Relaxed structures: Cmcm BaCu4S3(010) on I41/amd TiO2(101)

1 cell of BaCu4S3(010) on 2 of TiO2(101), with [100] along [010]; the film is strained by +1.6% and −3.6% in the plane and +1.8% along its normal. The learned potential PET-MAD placed the film on the substrate, for up to three pairs of terminations. DFT then relaxed up to 6 Å on each side of the interface, with the rest of the substrate held and the rest of the film rigid, and the same atoms of each slab alone.

The interface (8 Ba, 32 Cu, 48 O, 24 S and 24 Ti atoms), relaxed in r2SCAN+rVV10:
136
Lattice="3.7853 0 0 0 10.2416 0 0 0 64" pbc="T T F"
O 3.781 0.949 7.497
O 1.888 6.07 7.497
O 1.89 3.062 8.13
O 3.783 8.183 8.13
Ti 3.782 2.561 8.351
Ti 1.889 7.681 8.351
O 3.782 4.516 8.901
Ti 1.884 4.893 8.919
O 1.89 9.636 8.901
Ti 3.777 10.013 8.919
O 3.784 1.625 9.86
O 1.891 6.746 9.86
O 1.891 4.502 10.958
O 3.784 9.622 10.958
Ti 0.004 1.137 11.755
Ti 1.897 6.258 11.755
O 1.893 1.54 11.881
O 0 6.661 11.881
O 0 3.019 12.436
O 1.893 8.139 12.436
Ti 1.893 3.386 12.582
Ti 0 8.506 12.582
O 0 0.108 13.316
O 1.893 5.229 13.316
O 1.893 3.053 14.487
O 0 8.174 14.487
Ti 1.893 4.897 15.22
Ti 0 10.018 15.22
O 1.893 0.143 15.366
O 0 5.264 15.366
O 0 1.62 15.954
O 1.893 6.74 15.954
Ti 1.893 1.986 16.1
Ti 0 7.107 16.1
O 1.893 3.83 16.833
O 0 8.951 16.833
O 1.893 1.654 18.004
O 0 6.775 18.004
Ti 1.893 3.498 18.738
Ti 0 8.618 18.738
O 0 3.865 18.884
O 1.893 8.985 18.884
O 0 0.221 19.471
O 1.893 5.341 19.471
Ti 1.893 0.588 19.617
Ti 0 5.708 19.617
O 1.893 2.431 20.35
O 0 7.552 20.35
O 1.893 0.255 21.521
O 0 5.376 21.521
Ti 1.893 2.099 22.255
Ti 0 7.219 22.255
O 0 2.451 22.388
O 1.893 7.563 22.413
O 1.892 3.936 22.961
O 0 9.055 22.974
Ti 0 4.305 23.066
Ti 1.892 9.465 23.076
O 1.892 0.983 23.891
O 3.785 6.099 23.903
O 3.785 3.841 24.974
O 1.892 8.993 24.999
Ti 3.785 5.763 25.801
Ti 1.891 0.588 25.891
O 3.784 0.974 25.94
O 1.892 6.064 26.062
Ti 3.784 2.876 26.495
Ti 1.892 8.079 26.529
O 3.784 7.567 26.605
O 1.891 2.453 26.683
O 3.784 4.566 27.31
O 1.892 9.68 27.364
Ba 1.891 4.638 29.075
S 3.783 2.227 29.49
S 3.783 6.895 29.873
Cu 1.89 7.944 30.182
Cu 1.89 1.389 30.334
S 1.89 9.723 31.453
Cu 3.782 3.133 31.603
Cu 3.782 5.694 31.829
Cu 3.782 8.235 31.944
Cu 3.782 0.616 32.054
S 1.89 4.508 32.548
Cu 1.89 2.241 33.172
Cu 1.89 6.797 33.288
S 3.782 1.451 34.116
S 3.782 7.683 34.117
Ba 3.783 4.567 35.477
Ba 1.89 9.688 35.634
S 1.889 2.563 36.993
S 1.891 6.572 36.998
Cu 3.781 1.739 37.845
Cu 3.784 7.396 37.848
S 3.783 9.689 38.317
Cu 1.888 3.329 39.11
Cu 1.891 5.801 39.109
Cu 1.892 0.681 39.267
Cu 1.887 8.45 39.266
S 3.783 4.566 40.062
Cu 3.783 2.265 40.523
Cu 3.782 6.866 40.526
S 1.89 1.451 41.381
S 1.89 7.683 41.382
Ba 1.89 4.567 42.742
Ba 3.782 9.688 42.899
S 3.782 2.563 44.257
S 3.784 6.572 44.263
Cu 1.889 1.739 45.109
Cu 1.891 7.396 45.113
S 1.89 9.689 45.582
Cu 3.78 3.329 46.374
Cu 3.784 5.801 46.373
Cu 3.785 0.681 46.532
Cu 3.779 8.45 46.531
S 1.891 4.566 47.327
Cu 1.89 2.265 47.788
Cu 1.889 6.866 47.79
S 3.782 1.451 48.645
S 3.782 7.683 48.646
Ba 3.783 4.567 50.007
Ba 1.89 9.688 50.164
S 1.889 2.563 51.522
S 1.891 6.572 51.527
Cu 3.781 1.739 52.446
Cu 3.783 7.392 52.452
S 3.784 9.688 53.086
Cu 1.885 3.316 53.619
Cu 1.887 5.816 53.623
Cu 1.892 0.737 53.933
Cu 1.891 8.393 53.934
S 3.78 4.566 54.266
Cu 3.779 2.526 55.19
Cu 3.778 6.603 55.197
S 1.888 1.682 56.01
S 1.887 7.453 56.016
Ba 3.781 9.69 56.553

The strained slab of Cmcm BaCu4S3(010) alone (8 Ba, 32 Cu and 24 S atoms), relaxed in r2SCAN+rVV10:
64
Lattice="3.7853 0 0 0 10.2416 0 0 0 40.96" pbc="T T F"
Ba 1.887 4.56 6.798
S 3.779 2.307 7.281
S 3.78 6.812 7.285
Cu 1.887 1.444 8.076
Cu 1.887 7.675 8.077
S 1.887 9.681 9.056
Cu 3.78 3.256 9.373
Cu 3.783 5.861 9.375
Cu 3.779 0.695 9.681
Cu 3.779 8.422 9.681
S 1.888 4.56 10.181
Cu 1.888 2.248 10.849
Cu 1.889 6.87 10.851
S 3.781 1.445 11.775
S 3.781 7.677 11.776
Ba 3.782 4.561 13.136
Ba 1.889 9.682 13.293
S 1.888 2.557 14.651
S 1.89 6.566 14.657
Cu 3.781 1.733 15.503
Cu 3.783 7.389 15.507
S 3.782 9.683 15.976
Cu 1.887 3.323 16.768
Cu 1.89 5.795 16.767
Cu 1.891 0.675 16.926
Cu 1.886 8.444 16.925
S 3.782 4.56 17.721
Cu 3.782 2.259 18.182
Cu 3.781 6.86 18.184
S 1.889 1.445 19.039
S 1.889 7.677 19.04
Ba 1.889 4.561 20.4
Ba 3.781 9.682 20.558
S 3.781 2.557 21.916
S 3.783 6.566 21.921
Cu 1.888 1.733 22.768
Cu 1.89 7.389 22.771
S 1.89 9.683 23.241
Cu 3.78 3.323 24.033
Cu 3.783 5.795 24.032
Cu 3.784 0.675 24.191
Cu 3.779 8.444 24.189
S 1.89 4.56 24.986
Cu 1.889 2.259 25.446
Cu 1.889 6.86 25.449
S 3.781 1.445 26.304
S 3.781 7.677 26.305
Ba 3.782 4.561 27.665
Ba 1.889 9.682 27.822
S 1.888 2.557 29.181
S 1.89 6.566 29.186
Cu 3.78 1.733 30.104
Cu 3.782 7.386 30.111
S 3.783 9.682 30.745
Cu 1.884 3.31 31.277
Cu 1.887 5.81 31.281
Cu 1.892 0.731 31.591
Cu 1.89 8.387 31.592
S 3.779 4.56 31.924
Cu 3.778 2.519 32.849
Cu 3.777 6.597 32.856
S 1.888 1.676 33.669
S 1.887 7.447 33.675
Ba 3.78 9.684 34.212
